Relaxed surfaces of TaNa3S4 (P-421c)

Miller indices refer to the conventional cell with roughly a = 7.1 Å, c = 7.4 Å. A slab's termination, or an adsorbate's site, needn't be the most stable one. Unless it was free, the lattice is the bulk crystal's, which may come from another functional.

A (101) slab (18 Na, 24 S and 6 Ta atoms), relaxed in r2SCAN with the first 24 atoms held:
48
Lattice="7.0882 0 0 0 10.2276 0 0 0 30.2295" pbc="T T F"
S 5.065 0.361 11.695
S 1.108 5.189 11.993
Na 0 2.395 12.114
Na 3.544 2.859 12.56
Na 0 7.973 12.56
Na 3.544 8.436 13.006
S 4.652 5.643 13.127
S 1.521 0.243 13.425
Na 0 5.053 14.669
S 5.981 2.384 14.91
S 5.568 8.935 15.022
Ta 0 0.403 15.115
Ta 3.544 5.517 15.115
S 2.023 7.212 15.208
S 2.436 3.535 15.319
Na 3.544 0.866 15.56
S 5.065 5.677 16.805
S 1.108 0.276 17.103
Na 0 7.711 17.224
Na 0 3.06 17.67
Na 3.544 8.174 17.67
Na 3.544 3.524 18.115
S 4.652 0.731 18.237
S 1.521 5.558 18.534
S 4.432 0.148 8.002
Na 3.514 2.984 8.143
Na 3.649 7.628 8.057
S 1.893 5.316 8.329
Na 6.956 10.012 9.54
S 5.766 3.661 9.687
S 6.021 7.247 9.743
Ta 0.187 5.343 9.892
Ta 3.477 0.155 10.069
S 1.995 1.871 10.155
S 2.326 8.448 10.398
Na 3.661 5.705 10.568
Na 0.117 0.215 19.662
S 5.87 7.699 19.832
S 5.539 4.048 20.074
Ta 7.021 5.765 20.161
Ta 3.731 0.576 20.338
S 2.222 2.259 20.543
S 2.477 8.9 20.487
Na 3.412 6.135 20.69
S 5.437 0.603 21.9
Na 7.058 2.935 22.086
S 0.888 5.772 22.227
Na 0.105 8.52 22.173

A (101) slab (18 Na, 24 S and 6 Ta atoms), relaxed in r2SCAN with the first 21 atoms held:
48
Lattice="7.0882 0 0 0 10.2276 0 0 0 29.7839" pbc="T T F"
S 5.065 0.361 11.695
S 1.108 5.189 11.993
Na 0 2.395 12.114
Na 3.544 2.859 12.56
Na 0 7.973 12.56
Na 3.544 8.436 13.006
S 4.652 5.643 13.127
S 1.521 0.243 13.425
Na 0 5.053 14.669
S 5.981 2.384 14.91
S 5.568 8.935 15.022
Ta 0 0.403 15.115
Ta 3.544 5.517 15.115
S 2.023 7.212 15.208
S 2.436 3.535 15.319
Na 3.544 0.866 15.56
S 5.065 5.677 16.805
S 1.108 0.276 17.103
Na 0 7.711 17.224
Na 0 3.06 17.67
Na 3.544 8.174 17.67
Na 4.332 7.954 7.85
S 4.937 0.491 7.956
Na 0.041 2.495 8.112
Na 3.554 3.119 8.173
S 1.586 5.036 8.199
S 6.146 7.351 9.782
Ta 3.691 0.218 9.912
S 5.546 3.772 9.879
Na 0.161 9.859 9.944
S 1.998 1.778 9.962
Ta 0.122 5.353 9.96
S 2.637 8.427 9.96
Na 3.612 5.836 10.64
S 4.648 0.899 18.166
Na 3.453 3.562 18.278
S 1.482 5.561 18.415
S 5.868 7.743 19.773
Na 7.054 0.004 20.09
S 5.472 4.161 20.076
Ta 7.035 5.816 20.123
Ta 3.522 0.66 20.172
S 2.485 8.87 20.223
S 1.846 2.215 20.261
Na 3.463 6.272 20.839
S 4.996 0.882 21.867
Na 6.95 3.007 22.13
S 0.958 5.712 22.124

A (100) slab (12 Na, 16 S and 4 Ta atoms), relaxed in r2SCAN:
32
Lattice="7.0882 0 0 0 7.3731 0 0 0 28.5736" pbc="T T F"
S 4.439 1.978 7.547
S 2.002 4.834 7.79
Na 6.961 2.921 8.664
Ta 3.466 3.492 8.898
Na 0.109 6.393 9.14
Na 3.608 7.206 9.274
S 5.12 4.754 9.914
S 2.294 2.357 10.509
S 5.931 1.059 10.918
S 1.68 6.081 11.429
Na 0.062 3.587 12.126
Na 3.594 4.24 12.494
Ta 0.046 7.294 12.486
Na 3.546 0.565 12.66
S 5.72 5.899 13.571
S 1.008 1.349 13.976
S 4.552 2.337 14.597
S 2.176 5.161 15.002
Na 0.002 3.122 15.914
Ta 3.59 3.765 16.087
Na 0.05 6.82 16.08
Na 3.606 0.099 16.448
S 5.225 4.979 17.144
S 2.387 2.628 17.656
S 5.838 1.33 18.064
S 1.576 6.305 18.66
Na 0.064 3.854 19.3
Na 3.653 4.667 19.434
Ta 7.01 0.195 19.675
Na 3.416 0.766 19.91
S 5.546 6.225 20.784
S 0.895 1.708 21.027

A (001) slab (12 Na, 16 S and 4 Ta atoms), relaxed in r2SCAN:
32
Lattice="7.0882 0 0 0 7.0882 0 0 0 28.5329" pbc="T T F"
S 5.04 2.333 7.377
S 2.048 4.755 7.377
Na 3.544 0 8.039
Ta 3.544 3.544 8.578
Na 0 0 9.043
Na 0 3.544 9.178
S 2.362 2.017 9.846
S 4.726 5.071 9.846
S 5.97 1.525 11.179
S 1.118 5.563 11.179
Na 3.544 0 11.681
Na 3.544 3.544 12.336
Ta 0 0 12.465
Na 0 3.544 13.068
S 1.529 1.121 13.721
S 5.559 5.967 13.721
S 5.073 2.423 14.811
S 2.015 4.665 14.811
Na 3.544 0 15.465
Ta 3.544 3.544 16.068
Na 0 0 16.197
Na 0 3.544 16.852
S 2.426 2.019 17.354
S 4.662 5.069 17.354
S 5.906 1.527 18.687
S 1.182 5.561 18.687
Na 3.544 0 19.355
Na 3.544 3.544 19.49
Ta 0 0 19.955
Na 0 3.544 20.494
S 1.496 1.211 21.155
S 5.592 5.877 21.155

A (110) slab (18 Na, 24 S and 6 Ta atoms), relaxed in r2SCAN with the first 24 atoms held:
48
Lattice="7.3731 0 0 0 10.0242 0 0 0 29.9363" pbc="T T F"
S 1.287 5.304 11.815
S 4.973 9.732 11.815
Na 0.643 2.506 12.462
Na 4.33 2.506 12.462
Na 3.043 7.518 12.462
Na 6.73 7.518 12.462
S 4.973 5.304 13.11
S 1.287 9.732 13.11
S 6.086 1.858 14.676
S 2.4 3.154 14.676
Ta 0 0 14.968
Na 3.687 0 14.968
Na 0 5.012 14.968
Ta 3.687 5.012 14.968
S 2.4 6.871 15.26
S 6.086 8.166 15.26
S 1.287 0.292 16.827
S 4.973 4.72 16.827
Na 3.043 2.506 17.474
Na 6.73 2.506 17.474
Na 0.643 7.518 17.474
Na 4.33 7.518 17.474
S 4.973 0.292 18.122
S 1.287 4.72 18.122
Na 3.988 2.797 8.049
Na 3.706 7.371 7.964
S 4.754 0.085 8.071
S 1.99 4.992 8.198
S 6.107 6.639 9.442
Na 7.138 0.205 9.752
Ta 0.289 5.014 9.77
S 6.387 3.102 9.916
S 2.029 8.458 9.872
Ta 3.586 0.064 10.029
S 2.574 2.08 10.338
Na 3.908 4.958 10.431
Na 0.221 9.97 19.506
S 6.26 7.093 19.598
Ta 7.273 5.076 19.908
S 2.7 8.114 20.021
S 5.716 3.446 20.065
Ta 3.975 0.001 20.166
Na 3.452 5.217 20.184
S 2.421 1.627 20.495
S 5.676 10.004 21.738
S 1.067 5.097 21.866
Na 0.301 7.809 21.887
Na 0.02 2.359 21.972
